Relaxed point defects in Ga2ZnGeN4 (Pmn21)

Each is one defect in a periodic cell, named by the atoms that it adds and removes. Nearby atoms may have rearranged, and its site needn't be the most stable one. Unless it was free, the lattice is the bulk crystal's, which may come from another functional.

Zn in place of one N atom (Ga16Ge8N31Zn9, charge -3), loosely relaxed in r2SCAN:
64
Lattice="6.395 5.4793 -5.1858 6.395 -5.4793 -5.1858 -6.395 5.4793 -5.1858" pbc="T T T"
Ga 4.823 4.588 -12.994
N 3.308 3.521 -12.54
N 6.418 3.764 -12.27
N 4.689 6.4 -12.315
Zn 3.459 3.456 -10.5
Ga 1.552 6.599 -10.45
Ga 4.843 0.881 -10.4
Ga 11.118 0.894 -10.438
Ga 1.57 1.014 -10.369
Ge 6.455 3.681 -10.401
Ga 4.731 6.383 -10.368
Ga 7.98 0.895 -10.255
N -0.122 1.776 -9.833
N 6.374 1.913 -9.824
Zn 1.749 4.54 -9.824
N -0.08 7.522 -9.817
N 9.594 1.758 -9.674
N 4.995 4.566 -9.738
N 3.243 7.391 -9.666
N 3.259 1.594 -9.619
Ga 1.599 -0.896 -7.832
Ga 4.763 -0.925 -7.803
Ge 3.212 1.806 -7.759
Ge 9.607 1.846 -7.816
Zn -0.006 1.881 -7.804
Zn 6.339 1.894 -7.797
Ga -1.542 4.539 -7.802
Ga 4.722 4.534 -7.821
Zn 0.045 7.298 -7.805
Ge 3.147 7.288 -7.805
Ga 1.64 4.554 -7.643
Ga 8 -0.921 -7.473
N 8.047 1.057 -7.266
N 3.157 -1.876 -7.243
N 1.677 0.915 -7.155
N -3.177 3.622 -7.231
N -1.651 6.367 -7.153
N 4.655 6.368 -7.188
N 6.283 -1.824 -7.144
N 4.721 0.89 -7.127
N 6.382 3.809 -7.086
N 3.276 3.514 -7.038
N 1.685 6.445 -6.993
N -0.007 3.723 -6.949
Ge 6.319 -1.865 -5.208
Zn 3.162 -1.849 -5.231
Ga 1.584 0.895 -5.213
Ga 4.844 0.881 -5.188
Zn -3.195 3.746 -5.212
Ge 6.339 3.776 -5.219
Ge 0.011 3.648 -5.092
Zn 3.17 3.601 -5.044
N -0.005 1.834 -4.637
N -4.913 4.624 -4.58
N 1.539 -0.918 -4.539
N 4.758 -0.943 -4.548
N 3.192 1.652 -4.497
N -1.497 4.579 -4.538
N 4.831 4.609 -4.546
N 1.501 4.552 -4.401
Ga 1.613 -0.906 -2.599
Zn -0.021 1.79 -2.616
Ge 3.23 1.753 -2.646
N 1.704 0.921 -1.95

Zn in place of one N atom (Ga16Ge8N31Zn9, charge +2, atomic moments summing to 0.7 μB), loosely relaxed in r2SCAN:
64
Lattice="6.395 5.4793 -5.1858 6.395 -5.4793 -5.1858 -6.395 5.4793 -5.1858" pbc="T T T"
Ga 4.789 4.538 -12.978
N 3.191 3.597 -12.419
N 6.395 3.755 -12.275
N 4.696 6.374 -12.329
Ga 1.819 0.694 -10.513
Ga 10.969 0.693 -10.514
Ga 4.824 0.948 -10.394
Ga 7.965 0.949 -10.394
Zn 3.17 3.65 -10.398
Ge 6.395 3.679 -10.411
Ga 1.602 6.46 -10.407
Ga 4.749 6.356 -10.324
N 6.394 1.914 -9.821
N 4.879 4.541 -9.753
N 0 7.373 -9.832
N 3.181 1.738 -9.686
N 9.608 1.738 -9.686
N 1.548 4.658 -9.744
N 3.2 7.232 -9.666
Zn -0.002 1.738 -9.338
Ga 1.605 -0.942 -7.792
Ga 4.777 -0.89 -7.781
Ga 8.013 -0.891 -7.781
Ge 3.192 1.812 -7.807
Zn 6.395 1.845 -7.792
Ge 9.597 1.812 -7.807
Ga 4.793 4.52 -7.826
Ga -1.611 4.599 -7.805
Ga 1.61 4.6 -7.805
Zn 0 7.325 -7.801
Ge 3.178 7.309 -7.805
N -3.181 3.589 -7.254
N 3.18 3.589 -7.254
N 3.204 -1.882 -7.233
N 4.698 0.939 -7.158
N 8.091 0.939 -7.158
N 4.7 6.377 -7.206
N 6.395 -1.706 -7.086
N 1.699 0.895 -7.143
N 6.395 3.757 -7.08
N -1.69 6.414 -7.14
N 1.689 6.414 -7.141
Zn 0 1.87 -7.016
N 0 3.834 -7.036
Zn 3.225 -1.829 -5.212
Ge 6.395 -1.628 -5.206
Ga 4.792 0.981 -5.221
Zn -3.138 3.605 -5.224
Zn 3.137 3.605 -5.225
Ge 6.395 3.649 -5.221
Ga 1.645 0.876 -5.138
Ge 0 3.775 -5.139
N 0 1.914 -4.719
N 1.515 -0.939 -4.567
N 4.846 -0.821 -4.559
N -4.851 4.466 -4.553
N 4.85 4.466 -4.554
N 3.194 1.752 -4.48
N -1.533 4.61 -4.535
N 1.532 4.61 -4.535
Ga 1.602 -0.959 -2.64
Ge 3.216 1.83 -2.618
Zn 0 1.857 -2.592
N 1.694 0.898 -2.02

Zn in place of one N atom (Ga16Ge8N31Zn9, charge +4, atomic moments summing to 0.6 μB), relaxed in r2SCAN:
64
Lattice="6.395 5.4793 -5.1858 6.395 -5.4793 -5.1858 -6.395 5.4793 -5.1858" pbc="T T T"
Ga 4.796 4.602 -12.958
N 3.185 3.588 -12.432
N 4.704 6.416 -12.34
N 6.393 3.817 -12.224
Ga 1.669 6.704 -10.626
Zn 3.387 3.534 -10.458
Ga 1.593 0.893 -10.387
Ga 4.782 0.922 -10.367
Ga 11.171 0.891 -10.413
Ge 6.407 3.718 -10.362
Ga 4.804 6.395 -10.405
Ge 0.016 9.194 -10.372
Ga 7.938 0.998 -10.333
N -0.007 1.864 -9.826
N 6.357 1.927 -9.837
N 0.003 7.333 -9.813
N 9.594 1.747 -9.715
N 3.165 1.752 -9.663
N 4.875 4.586 -9.724
N 3.196 7.202 -9.682
Zn 0.477 5.43 -8.867
Ga 8.01 -0.938 -7.855
Ge 9.621 1.807 -7.854
Ga 1.607 -0.897 -7.774
Ga 4.754 -0.932 -7.797
Zn 0.005 1.836 -7.791
Ge 3.187 1.77 -7.795
Zn 6.342 1.86 -7.815
Ga 4.826 4.556 -7.787
Ge 3.188 7.268 -7.807
Ga -1.692 4.534 -7.698
Zn -0.112 7.476 -7.666
N 8.071 0.909 -7.271
N 3.185 -1.92 -7.222
N 4.701 0.881 -7.168
N 3.323 3.512 -7.161
N -3.234 3.555 -7.223
N 1.621 6.359 -7.213
N 4.677 6.373 -7.154
N 6.399 -1.752 -7.143
N 1.677 0.927 -7.135
N -0.014 3.75 -7.059
N -1.703 6.384 -7.129
N 6.405 3.728 -7.048
Ga 1.764 4.447 -7
Ge 6.315 -1.929 -5.322
Ga 4.743 0.944 -5.262
Zn 3.157 -1.838 -5.207
Ga 1.583 0.924 -5.196
Zn -3.209 3.671 -5.19
Ge -0.081 3.643 -5.148
Zn 3.32 3.564 -5.071
N 1.513 4.564 -4.678
N -0.017 1.878 -4.633
N 1.527 -0.896 -4.533
N 4.994 -0.866 -4.497
N 3.19 1.697 -4.454
N -4.871 4.559 -4.527
N -1.547 4.579 -4.541
N 4.916 4.576 -4.517
Ga 1.587 -0.923 -2.594
Zn -0.009 1.778 -2.618
Ge 3.166 1.777 -2.592
N 1.669 0.897 -1.945

Zn in place of one N atom (Ga16Ge8N31Zn9, charge -2, atomic moments summing to 0.7 μB), loosely relaxed in r2SCAN:
64
Lattice="6.395 5.4793 -5.1858 6.395 -5.4793 -5.1858 -6.395 5.4793 -5.1858" pbc="T T T"
Ga 4.801 4.589 -12.983
N 3.243 3.552 -12.488
N 6.398 3.764 -12.263
N 4.688 6.402 -12.314
Zn 3.512 3.454 -10.504
Ga 1.632 6.595 -10.483
Ga 4.828 0.896 -10.397
Ga 11.114 0.861 -10.429
Ga 1.559 0.971 -10.365
Ge 6.448 3.688 -10.395
Ga 4.756 6.408 -10.368
Ga 7.975 0.917 -10.27
N -0.125 1.748 -9.834
N 6.365 1.922 -9.82
Zn 1.729 4.538 -9.783
N -0.029 7.465 -9.828
N 9.599 1.755 -9.682
N 4.968 4.578 -9.729
N 3.263 7.396 -9.661
N 3.226 1.654 -9.631
Ga 1.591 -0.904 -7.815
Ga 4.746 -0.924 -7.803
Ge 3.205 1.806 -7.755
Ge 9.613 1.85 -7.827
Zn -0.008 1.88 -7.802
Zn 6.336 1.894 -7.795
Ga 4.741 4.539 -7.799
Ga -1.543 4.553 -7.801
Zn 0.04 7.304 -7.801
Ge 3.152 7.29 -7.797
Ga 7.956 -0.897 -7.584
Ga 1.646 4.548 -7.599
N 8.052 1.052 -7.278
N 3.154 -1.879 -7.231
N 6.283 -1.82 -7.166
N 1.675 0.915 -7.152
N -3.174 3.624 -7.24
N -1.664 6.387 -7.151
N 4.656 6.366 -7.178
N 4.714 0.891 -7.13
N 6.388 3.801 -7.074
N 3.281 3.516 -7.049
N -0.017 3.727 -6.952
N 1.68 6.447 -7.005
Ge 6.333 -1.926 -5.246
Zn 3.188 -1.839 -5.218
Ga 1.593 0.905 -5.21
Ga 4.845 0.887 -5.19
Zn -3.193 3.745 -5.218
Ge 6.354 3.738 -5.206
Zn 3.166 3.599 -5.062
Ge -0.008 3.658 -5.101
N 4.826 -0.942 -4.555
N 0.005 1.848 -4.635
N -4.907 4.602 -4.564
N 1.538 -0.913 -4.541
N 3.202 1.663 -4.48
N -1.511 4.599 -4.537
N 4.836 4.567 -4.533
N 1.495 4.562 -4.439
Ga 1.612 -0.909 -2.598
Zn -0.026 1.782 -2.619
Ge 3.207 1.766 -2.628
N 1.693 0.916 -1.943

Zn in place of one Ga atom (Ga15Ge8N32Zn9, charge -1), relaxed in r2SCAN:
64
Lattice="6.395 5.4793 -5.1858 6.395 -5.4793 -5.1858 -6.395 5.4793 -5.1858" pbc="T T T"
Ga 4.79 4.56 -12.97
N 3.197 3.585 -12.414
N 4.705 6.387 -12.317
N 6.39 3.75 -12.245
Zn 1.59 0.924 -10.381
Ga 4.787 0.928 -10.367
Ga 7.987 0.917 -10.375
Ga 11.207 0.93 -10.368
Zn 3.192 3.626 -10.368
Ge 6.395 3.678 -10.375
Ga 1.588 6.399 -10.37
Ga 4.802 6.398 -10.374
Ge 0.015 9.161 -10.367
N -0.057 1.929 -9.792
N 6.403 1.894 -9.818
N -0.009 7.366 -9.818
N 9.581 1.724 -9.655
N 1.503 4.572 -9.728
N 4.89 4.575 -9.724
N 3.199 7.198 -9.654
N 3.246 1.764 -9.638
Ga 1.6 -0.916 -7.797
Ga 4.789 -0.916 -7.78
Ga 7.995 -0.923 -7.774
Zn 0.005 1.842 -7.79
Ge 3.202 1.804 -7.797
Zn 6.393 1.842 -7.778
Ge 9.592 1.799 -7.784
Ga -1.607 4.567 -7.781
Ga 1.603 4.56 -7.785
Ga 4.793 4.56 -7.777
Zn -0.005 7.322 -7.779
Ge 3.199 7.281 -7.783
N 3.199 -1.897 -7.218
N -3.197 3.581 -7.227
N 3.195 3.592 -7.217
N 6.39 -1.724 -7.059
N 1.691 0.912 -7.131
N 4.71 0.91 -7.131
N 8.081 0.91 -7.131
N 6.396 3.746 -7.061
N -0.002 3.759 -7.06
N -1.689 6.394 -7.132
N 1.685 6.391 -7.136
N 4.706 6.39 -7.133
Zn 3.197 -1.843 -5.181
Ge 6.379 -1.806 -5.181
Ga 1.598 0.921 -5.186
Ga 4.795 0.925 -5.192
Zn -3.209 3.645 -5.183
Zn 3.201 3.646 -5.184
Ge -0.004 3.681 -5.19
N -0.003 1.899 -4.64
N 1.511 -0.915 -4.549
N 4.871 -0.893 -4.539
N 3.201 1.744 -4.482
N -4.877 4.509 -4.523
N -1.511 4.569 -4.541
N 1.507 4.569 -4.537
N 4.885 4.572 -4.543
Ga 1.602 -0.904 -2.593
Zn 0.007 1.839 -2.585
Ge 3.183 1.794 -2.603
N 1.679 0.914 -2.018

Zn in place of one Ge atom (Ga16Ge7N32Zn9, charge -2), relaxed in r2SCAN:
64
Lattice="6.395 5.4793 -5.1858 6.395 -5.4793 -5.1858 -6.395 5.4793 -5.1858" pbc="T T T"
Ga 4.786 4.563 -12.974
N 3.198 3.591 -12.413
N 4.701 6.384 -12.312
N 6.396 3.759 -12.25
Ga 1.565 0.921 -10.364
Ga 4.795 0.928 -10.376
Ga 7.998 0.928 -10.377
Ga 11.227 0.921 -10.364
Zn 3.163 3.653 -10.366
Ge 6.396 3.683 -10.376
Ga 1.605 6.374 -10.36
Ga 4.798 6.398 -10.371
N 0.001 1.776 -9.78
N 6.396 1.902 -9.816
N 0.001 7.376 -9.823
N 3.195 1.724 -9.656
N 9.597 1.725 -9.656
N 1.606 4.627 -9.692
N 4.893 4.567 -9.727
N 3.217 7.238 -9.656
Ga 1.611 -0.917 -7.788
Ga 4.825 -0.928 -7.782
Ga 7.968 -0.927 -7.782
Ge 3.2 1.799 -7.784
Zn 6.396 1.836 -7.769
Ge 9.593 1.799 -7.784
Zn 0.001 1.853 -7.811
Ga -1.601 4.574 -7.815
Ga 1.604 4.574 -7.815
Ga 4.784 4.557 -7.783
Zn 0.001 7.321 -7.787
Ge 3.203 7.288 -7.785
N 3.199 -1.888 -7.227
N 6.396 -1.747 -7.189
N -3.197 3.577 -7.216
N 3.199 3.577 -7.216
N 1.697 0.905 -7.126
N 4.71 0.917 -7.136
N 8.082 0.917 -7.137
N 0.001 3.76 -7.062
N 6.396 3.755 -7.063
N -1.685 6.413 -7.125
N 1.688 6.413 -7.125
N 4.7 6.378 -7.137
Zn 3.234 -1.826 -5.181
Zn 6.396 -1.812 -5.198
Ga 1.599 0.919 -5.186
Ga 4.792 0.895 -5.174
Zn -3.188 3.644 -5.19
Zn 3.189 3.644 -5.19
Ge 0.001 3.687 -5.192
Ge 6.396 3.674 -5.187
N 0.001 1.89 -4.654
N -1.517 4.585 -4.564
N 1.519 4.586 -4.564
N 1.503 -0.912 -4.541
N 4.791 -0.852 -4.506
N 3.18 1.759 -4.47
N -4.871 4.541 -4.543
N 4.872 4.542 -4.543
Ga 1.614 -0.923 -2.597
Ge 3.194 1.809 -2.599
Zn 0.001 1.857 -2.581
N 1.697 0.899 -1.951

Zn in place of one Ge atom (Ga16Ge7N32Zn9, charge -1, atomic moments summing to 0.8 μB), relaxed in r2SCAN:
64
Lattice="6.395 5.4793 -5.1858 6.395 -5.4793 -5.1858 -6.395 5.4793 -5.1858" pbc="T T T"
Ga 4.785 4.562 -12.973
N 3.19 3.592 -12.406
N 6.396 3.759 -12.25
N 4.702 6.383 -12.312
Ga 1.564 0.911 -10.366
Ga 4.793 0.928 -10.376
Ga 7.999 0.928 -10.376
Ga 11.228 0.911 -10.366
Zn 3.152 3.644 -10.369
Ge 6.396 3.674 -10.383
Ga 1.6 6.409 -10.375
Ga 4.801 6.4 -10.375
N 0 1.787 -9.777
N 6.396 1.899 -9.816
N 0.001 7.381 -9.82
N 3.188 1.731 -9.661
N 9.603 1.732 -9.661
N 1.567 4.641 -9.685
N 4.88 4.562 -9.728
N 3.215 7.226 -9.653
Ga 1.612 -0.918 -7.787
Ga 4.823 -0.921 -7.792
Ga 7.969 -0.921 -7.791
Zn 0.001 1.841 -7.804
Ge 3.193 1.798 -7.788
Zn 6.396 1.837 -7.774
Ge 9.599 1.798 -7.788
Ga -1.594 4.576 -7.781
Ga 1.597 4.576 -7.781
Ga 4.786 4.556 -7.776
Zn 0.001 7.326 -7.783
Ge 3.208 7.288 -7.779
N 3.207 -1.887 -7.22
N 6.396 -1.745 -7.182
N -3.192 3.58 -7.226
N 3.194 3.58 -7.225
N 1.696 0.903 -7.126
N 4.708 0.919 -7.141
N 8.084 0.919 -7.141
N 0.002 3.752 -7.06
N 6.396 3.752 -7.064
N -1.686 6.414 -7.127
N 1.688 6.415 -7.127
N 4.704 6.378 -7.135
Zn 3.246 -1.835 -5.184
Zn 6.397 -1.84 -5.224
Ga 1.596 0.92 -5.19
Ga 4.799 0.93 -5.19
Zn -3.187 3.639 -5.192
Zn 3.189 3.639 -5.191
Ge 0.001 3.682 -5.186
Ge 6.396 3.682 -5.187
N 0.001 1.886 -4.648
N -1.517 4.582 -4.568
N 1.519 4.582 -4.567
N 1.518 -0.917 -4.543
N 4.829 -0.838 -4.499
N 3.183 1.746 -4.467
N -4.867 4.538 -4.543
N 4.868 4.538 -4.543
Ga 1.612 -0.923 -2.59
Ge 3.19 1.809 -2.593
Zn 0.001 1.854 -2.582
N 1.693 0.899 -1.95

Ga in place of one N atom (Ga17Ge8N31Zn8, charge +2), loosely relaxed in r2SCAN:
64
Lattice="6.395 5.4793 -5.1858 6.395 -5.4793 -5.1858 -6.395 5.4793 -5.1858" pbc="T T T"
Ga 4.786 4.526 -12.978
N 3.183 3.6 -12.412
N 6.395 3.752 -12.275
N 4.705 6.373 -12.337
Ga 1.852 0.61 -10.506
Ga 10.932 0.608 -10.509
Ga 4.824 0.951 -10.391
Ga 7.964 0.952 -10.392
Zn 3.155 3.66 -10.395
Ge 6.395 3.676 -10.414
Ga 1.617 6.48 -10.403
Ge -0.003 3.901 -10.35
Ga 4.767 6.356 -10.326
N 6.395 1.915 -9.814
N 4.88 4.536 -9.757
N 0 7.366 -9.833
N 3.161 1.736 -9.688
N 9.629 1.736 -9.688
N 1.564 4.702 -9.739
N 3.227 7.229 -9.658
Ga -0.002 1.769 -9.486
Ga 1.609 -0.954 -7.792
Ga 4.782 -0.884 -7.771
Ga 8.007 -0.884 -7.771
Ge 3.185 1.814 -7.809
Zn 6.395 1.845 -7.784
Ge 9.605 1.814 -7.808
Ga 4.795 4.516 -7.832
Ga -1.612 4.617 -7.807
Ga 1.611 4.617 -7.808
Zn 0 7.325 -7.806
Ge 3.189 7.314 -7.799
N -3.175 3.591 -7.26
N 3.175 3.592 -7.26
N 3.212 -1.88 -7.226
N 4.692 0.95 -7.158
N 8.099 0.949 -7.158
N 4.703 6.369 -7.19
N 6.394 -1.692 -7.065
N 1.692 0.892 -7.149
Zn 0.001 1.887 -7.082
N 6.395 3.758 -7.078
N -1.695 6.426 -7.134
N 1.694 6.426 -7.134
N 0 3.846 -7.031
Zn 3.238 -1.819 -5.209
Ga 4.777 1.003 -5.217
Zn -3.109 3.583 -5.232
Zn 3.108 3.584 -5.232
Ge 6.396 3.635 -5.218
Ga 1.628 0.876 -5.14
Ge 0 3.775 -5.135
N 0 1.919 -4.708
N 1.514 -0.943 -4.57
N 4.827 -0.774 -4.553
N 3.167 1.752 -4.472
N -4.825 4.399 -4.548
N 4.826 4.401 -4.548
N -1.532 4.617 -4.529
N 1.531 4.617 -4.529
Ga 1.6 -0.962 -2.646
Ge 3.205 1.834 -2.613
Zn 0 1.87 -2.568
N 1.691 0.89 -2.004

Ga in place of one N atom (Ga17Ge8N31Zn8, charge +4), loosely relaxed in r2SCAN:
64
Lattice="6.395 5.4793 -5.1858 6.395 -5.4793 -5.1858 -6.395 5.4793 -5.1858" pbc="T T T"
Ga 4.759 4.501 -12.919
N 3.206 3.584 -12.37
N 4.814 6.508 -12.325
N 6.397 3.771 -12.238
Ga 1.694 0.955 -10.498
Ga 11.098 0.955 -10.497
Ga 4.816 0.993 -10.362
Ga 7.976 0.992 -10.362
Ge 6.397 3.705 -10.366
Ga 1.577 6.461 -10.374
Zn 3.201 3.665 -10.345
Ga 4.736 6.393 -10.323
N 0.001 1.893 -10.072
N 6.396 1.936 -9.795
N 0.001 7.425 -9.806
N 3.201 1.772 -9.661
N 9.591 1.772 -9.661
N 1.503 4.605 -9.749
N 4.886 4.594 -9.733
N 3.176 7.269 -9.667
Zn 0.004 0.773 -8.514
Ge 3.178 1.848 -7.802
Ge 9.612 1.848 -7.801
Zn 6.396 1.866 -7.765
Ga -1.677 4.618 -7.839
Ga 1.687 4.621 -7.843
Ga 4.802 4.565 -7.799
Ge -3.161 7.296 -7.807
Zn 0.002 7.344 -7.785
Ge 3.165 7.296 -7.807
Ga 1.64 -0.98 -7.732
Ga 4.727 -0.844 -7.687
Ga 8.066 -0.845 -7.687
N 3.193 -1.896 -7.183
N -3.181 3.615 -7.203
N 3.185 3.614 -7.202
N 4.68 6.404 -7.221
N 6.396 -1.673 -7.125
N 1.581 1.029 -7.14
N 4.667 0.97 -7.116
N 8.124 0.97 -7.116
N 6.397 3.777 -7.056
N -1.656 6.39 -7.121
N 1.66 6.39 -7.122
Ga -0.001 2.487 -6.886
Zn 3.199 -1.814 -5.157
Ge 6.396 -1.764 -5.217
Ga 4.82 0.982 -5.187
Zn -3.22 3.683 -5.173
Zn 3.223 3.682 -5.172
Ge 6.396 3.713 -5.193
Ga 1.66 0.915 -5.137
N -0.001 1.977 -4.832
N 4.896 -0.874 -4.562
Ge 0.001 3.8 -4.617
N 1.513 -0.884 -4.548
N 3.22 1.789 -4.481
N -1.575 4.649 -4.48
N 1.577 4.648 -4.481
N -4.919 4.662 -4.499
N 4.921 4.661 -4.5
Ga 1.597 -0.915 -2.613
Zn 0.002 1.83 -2.417
N 1.719 0.924 -2.035

Ga in place of one N atom (Ga17Ge8N31Zn8, charge +6), loosely relaxed in r2SCAN:
64
Lattice="6.395 5.4793 -5.1858 6.395 -5.4793 -5.1858 -6.395 5.4793 -5.1858" pbc="T T T"
Ga 4.785 4.655 -12.958
N 3.218 3.562 -12.447
N 4.701 6.457 -12.348
N 6.405 3.979 -12.171
Ga 1.652 6.762 -10.624
Zn 3.467 3.502 -10.487
Ga 11.151 0.848 -10.419
Ga 1.618 0.89 -10.408
Ga 4.805 0.908 -10.388
Ga 4.801 6.401 -10.416
Ge 0.018 9.206 -10.359
Ga 7.921 0.99 -10.317
Ge 6.405 3.764 -10.321
N 6.354 1.947 -9.864
N -0.007 1.831 -9.831
N 0.017 7.307 -9.763
N 3.19 1.742 -9.693
N 9.586 1.737 -9.722
N 4.869 4.606 -9.707
N 3.187 7.176 -9.685
Ga 0.135 5.632 -8.439
Ga 8.029 -0.974 -7.85
Ge 9.587 1.768 -7.857
Ga 4.757 -0.935 -7.842
Ga 1.632 -0.847 -7.788
Zn 0.018 1.847 -7.801
Ge 3.211 1.774 -7.821
Zn 6.346 1.849 -7.832
Ga 4.83 4.555 -7.78
Ge 3.192 7.257 -7.827
Ga -1.79 4.4 -7.658
Zn -0.134 7.724 -7.585
N 8.053 0.864 -7.252
N 3.191 -1.923 -7.24
N 6.394 -1.778 -7.17
N 4.717 0.862 -7.198
N 1.695 0.963 -7.157
N -3.312 3.501 -7.2
N 3.36 3.495 -7.157
N -1.616 6.329 -7.206
N 1.601 6.337 -7.234
N 4.676 6.375 -7.155
N 0.007 3.81 -7.105
N 6.401 3.707 -7.033
Ga 1.828 4.425 -6.929
Ge 6.159 -2.057 -5.411
Zn 3.022 -1.902 -5.265
Ga 4.768 0.943 -5.313
Ga 1.597 0.929 -5.224
Ge -0.072 3.639 -5.165
Zn -3.221 3.654 -5.162
Zn 3.357 3.522 -5.063
N -0.007 1.878 -4.67
N 1.525 4.554 -4.699
N -1.545 4.567 -4.582
N 1.536 -0.876 -4.513
N 3.22 1.657 -4.48
N -4.865 4.565 -4.528
N 4.913 4.563 -4.505
N 5.252 -0.793 -4.427
Zn 0.007 1.744 -2.662
Ga 1.562 -0.92 -2.584
Ge 3.196 1.756 -2.632
N 1.706 0.895 -1.958

Ga in place of one N atom (Ga17Ge8N31Zn8, charge -2), loosely relaxed in r2SCAN:
64
Lattice="6.395 5.4793 -5.1858 6.395 -5.4793 -5.1858 -6.395 5.4793 -5.1858" pbc="T T T"
Ga 4.817 4.586 -12.988
N 3.27 3.542 -12.534
N 6.411 3.762 -12.265
N 4.692 6.398 -12.312
Zn 3.475 3.453 -10.513
Ga 1.559 6.613 -10.463
Ga 4.84 0.884 -10.396
Ga 11.125 0.892 -10.427
Ga 1.574 0.986 -10.367
Ge 6.45 3.684 -10.396
Ga 4.748 6.39 -10.367
Ga 7.981 0.915 -10.269
N -0.106 1.792 -9.84
N 6.377 1.914 -9.819
Ga 1.752 4.536 -9.768
N -0.07 7.5 -9.822
N 9.596 1.755 -9.667
N 4.985 4.57 -9.734
N 3.237 7.368 -9.666
N 3.251 1.611 -9.627
Ga 1.599 -0.899 -7.819
Ga 4.763 -0.919 -7.799
Ge 3.212 1.806 -7.763
Ge 9.608 1.838 -7.81
Zn -0.008 1.873 -7.805
Zn 6.345 1.887 -7.794
Ga -1.558 4.544 -7.8
Ga 4.742 4.538 -7.812
Zn 0.038 7.305 -7.802
Ge 3.156 7.292 -7.799
Ga 7.987 -0.92 -7.622
Ga 1.624 4.556 -7.562
N 8.054 1.018 -7.255
N 3.166 -1.877 -7.237
N 1.678 0.919 -7.154
N -3.185 3.613 -7.23
N -1.659 6.375 -7.152
N 4.661 6.371 -7.18
N 6.31 -1.803 -7.146
N 4.72 0.894 -7.127
N 3.273 3.523 -7.057
N 6.388 3.798 -7.08
N -0.027 3.718 -6.953
N 1.685 6.452 -7.002
Ge 6.31 -1.87 -5.228
Zn 3.168 -1.846 -5.221
Ga 1.586 0.899 -5.212
Ga 4.83 0.891 -5.189
Zn -3.197 3.734 -5.207
Ge 6.346 3.763 -5.213
Ge -0.01 3.642 -5.103
Zn 3.186 3.599 -5.063
N 4.783 -0.938 -4.553
N -0.003 1.84 -4.628
N -4.91 4.612 -4.568
N 1.539 -0.915 -4.541
N 3.191 1.663 -4.489
N -1.504 4.58 -4.533
N 1.498 4.554 -4.458
N 4.84 4.602 -4.541
Ga 1.611 -0.907 -2.6
Zn -0.018 1.79 -2.608
Ge 3.218 1.761 -2.637
N 1.7 0.919 -1.946

Ga in place of one N atom (Ga17Ge8N31Zn8, charge +3, atomic moments summing to 0.7 μB), loosely relaxed in r2SCAN:
64
Lattice="6.395 5.4793 -5.1858 6.395 -5.4793 -5.1858 -6.395 5.4793 -5.1858" pbc="T T T"
Ge 3.217 7.325 -12.977
Ga 4.744 4.505 -12.899
N 3.187 3.591 -12.378
N 4.828 6.541 -12.3
N 6.397 3.78 -12.231
Ga 1.689 0.961 -10.475
Ga 11.104 0.962 -10.476
Ga 4.819 0.952 -10.351
Zn 3.207 3.656 -10.359
Ge 6.397 3.697 -10.354
Ga 1.59 6.465 -10.392
Ge 0.002 9.192 -10.368
Ga 7.973 0.952 -10.35
Ga 4.8 6.421 -10.297
N 0.002 1.895 -10.014
N 6.396 1.925 -9.801
N 1.521 4.618 -9.77
N 0.001 7.42 -9.812
N 3.207 1.767 -9.651
N 9.585 1.767 -9.651
N 4.879 4.586 -9.733
N 3.185 7.262 -9.665
Zn -0.002 0.734 -8.466
Ga -1.723 4.651 -7.884
Ga 1.726 4.652 -7.884
Ge 3.181 1.846 -7.791
Zn 6.397 1.864 -7.771
Ga 4.807 4.578 -7.796
Zn 0.001 7.346 -7.785
Ge 3.176 7.302 -7.803
Ga 1.654 -0.972 -7.714
Ga 4.786 -0.871 -7.73
Ga 8.008 -0.872 -7.729
N 3.211 -1.887 -7.193
N -3.188 3.618 -7.199
N 3.191 3.619 -7.199
N 4.672 6.4 -7.184
N 6.396 -1.678 -7.055
N 4.671 0.957 -7.131
N 8.122 0.957 -7.13
N 1.569 1.063 -7.115
Ga 0.003 2.676 -7.144
N -1.657 6.398 -7.122
N 1.66 6.399 -7.122
N 6.397 3.776 -7.049
Zn 3.192 -1.823 -5.174
Ge 6.396 -1.756 -5.194
Ga 4.808 0.986 -5.207
Zn -3.199 3.692 -5.158
Zn 3.202 3.692 -5.158
Ga 1.598 0.942 -5.111
Ge 0.002 3.693 -4.929
N 4.876 -0.861 -4.584
N 1.519 -0.893 -4.547
N 3.212 1.782 -4.48
N 0.001 1.868 -4.496
N -1.536 4.616 -4.488
N 1.539 4.617 -4.487
N -4.919 4.66 -4.484
N 4.923 4.661 -4.483
Ga 1.591 -0.902 -2.61
Ge 3.221 1.821 -2.617
Zn 0.002 1.858 -2.465
N 1.726 0.92 -1.998
